Relaxed structures from a DFT study of RhCl(PF3)2 adsorbed on Rh(111) precovered with 6.4 Cl per nm²

They can include metastable forms and reference structures, such as a clean host or a free molecule. Learned potentials proposed many of the starting structures, and made any amorphous part.

A slab (Cl11F6P2Rh101), relaxed in rev-vdW-DF2 with the first 50 atoms held:
120
Lattice="13.4753 0 0 -6.7377 11.67 0 0 0 25" pbc="T T F"
Rh 0 1.556 6
Rh 2.695 1.556 6
Rh 5.39 1.556 6
Rh 8.085 1.556 6
Rh 10.78 1.556 6
Rh -1.347 3.89 6
Rh 1.348 3.89 6
Rh 4.043 3.89 6
Rh 6.738 3.89 6
Rh 9.433 3.89 6
Rh -2.695 6.224 6
Rh 0 6.224 6
Rh 2.695 6.224 6
Rh 5.39 6.224 6
Rh 8.085 6.224 6
Rh -4.043 8.558 6
Rh -1.347 8.558 6
Rh 1.348 8.558 6
Rh 4.043 8.558 6
Rh 6.738 8.558 6
Rh -5.39 10.892 6
Rh -2.695 10.892 6
Rh 0 10.892 6
Rh 2.695 10.892 6
Rh 5.39 10.892 6
Rh 1.348 0.778 8.2
Rh 4.043 0.778 8.2
Rh 6.738 0.778 8.2
Rh 9.433 0.778 8.2
Rh 12.128 0.778 8.2
Rh 0 3.112 8.2
Rh 2.695 3.112 8.2
Rh 5.39 3.112 8.2
Rh 8.085 3.112 8.2
Rh 10.78 3.112 8.2
Rh -1.347 5.446 8.2
Rh 1.348 5.446 8.2
Rh 4.043 5.446 8.2
Rh 6.738 5.446 8.2
Rh 9.433 5.446 8.2
Rh -2.695 7.78 8.2
Rh 0 7.78 8.2
Rh 2.695 7.78 8.2
Rh 5.39 7.78 8.2
Rh 8.085 7.78 8.2
Rh -4.043 10.114 8.2
Rh -1.347 10.114 8.2
Rh 1.348 10.114 8.2
Rh 4.043 10.114 8.2
Rh 6.738 10.114 8.2
Rh -0.004 0.009 10.367
Rh 8.086 0.011 10.378
Rh 1.36 2.33 10.368
Rh 4.054 2.331 10.377
Rh 6.753 2.328 10.383
Rh 9.419 2.346 10.391
Rh 12.113 2.323 10.368
Rh 2.694 4.648 10.397
Rh -2.681 4.662 10.37
Rh 0.003 4.666 10.358
Rh 5.38 4.668 10.396
Rh 8.095 4.676 10.379
Rh -4.027 7.001 10.353
Rh -1.345 7 10.403
Rh 1.347 7.01 10.365
Rh 4.029 6.982 10.373
Rh 6.736 6.992 10.353
Rh -5.39 9.337 10.352
Rh -2.699 9.341 10.402
Rh -0.012 9.332 10.373
Rh 2.707 9.334 10.371
Rh 5.399 9.325 10.378
Rh -1.329 11.65 10.387
Rh -4.047 11.66 10.371
Rh 4.031 11.657 10.391
Rh -0.021 1.543 12.513
Rh 5.418 1.558 12.514
Rh 10.764 1.552 12.535
Rh -1.358 3.889 12.528
Rh 1.37 3.857 12.526
Rh 6.728 3.93 12.533
Rh 2.669 6.22 12.544
Rh 8.062 6.211 12.528
Rh 1.342 8.545 12.505
Rh -4.026 8.577 12.526
Rh 6.735 8.559 12.492
Rh 2.721 10.874 12.527
Rh 2.706 1.541 12.552
Rh 4.038 3.886 12.611
Rh 9.43 3.924 12.553
Rh -2.666 6.207 12.552
Rh -0.001 6.247 12.553
Rh 5.362 6.208 12.573
Rh 4.037 8.543 12.559
Rh -1.38 8.559 12.576
Rh -5.426 10.91 12.557
Rh -2.703 10.896 12.568
Rh -0.02 10.91 12.565
Rh 5.375 10.896 12.552
Rh 8.045 1.629 12.796
Cl 0.016 3.018 14.415
Cl 8.154 7.797 14.373
Cl 1.368 10.04 14.387
Cl 3.16 0.289 14.536
Cl 10.289 4.968 14.539
Cl 1.326 6.205 14.538
Cl 4.722 7.44 14.547
Cl 9.624 1.424 14.588
Cl 6.54 10.896 14.573
Rh 6.318 2.59 14.72
Cl -1.698 8.359 14.822
Cl 4.153 3.727 14.94
F 7.312 5.45 16.029
F -0.969 11.171 15.954
P 6.06 1.013 16.251
P 7.232 3.897 16.252
F 8.671 3.644 16.83
F 7.274 0.799 17.24
F 4.931 1.255 17.321
F 6.453 3.933 17.625
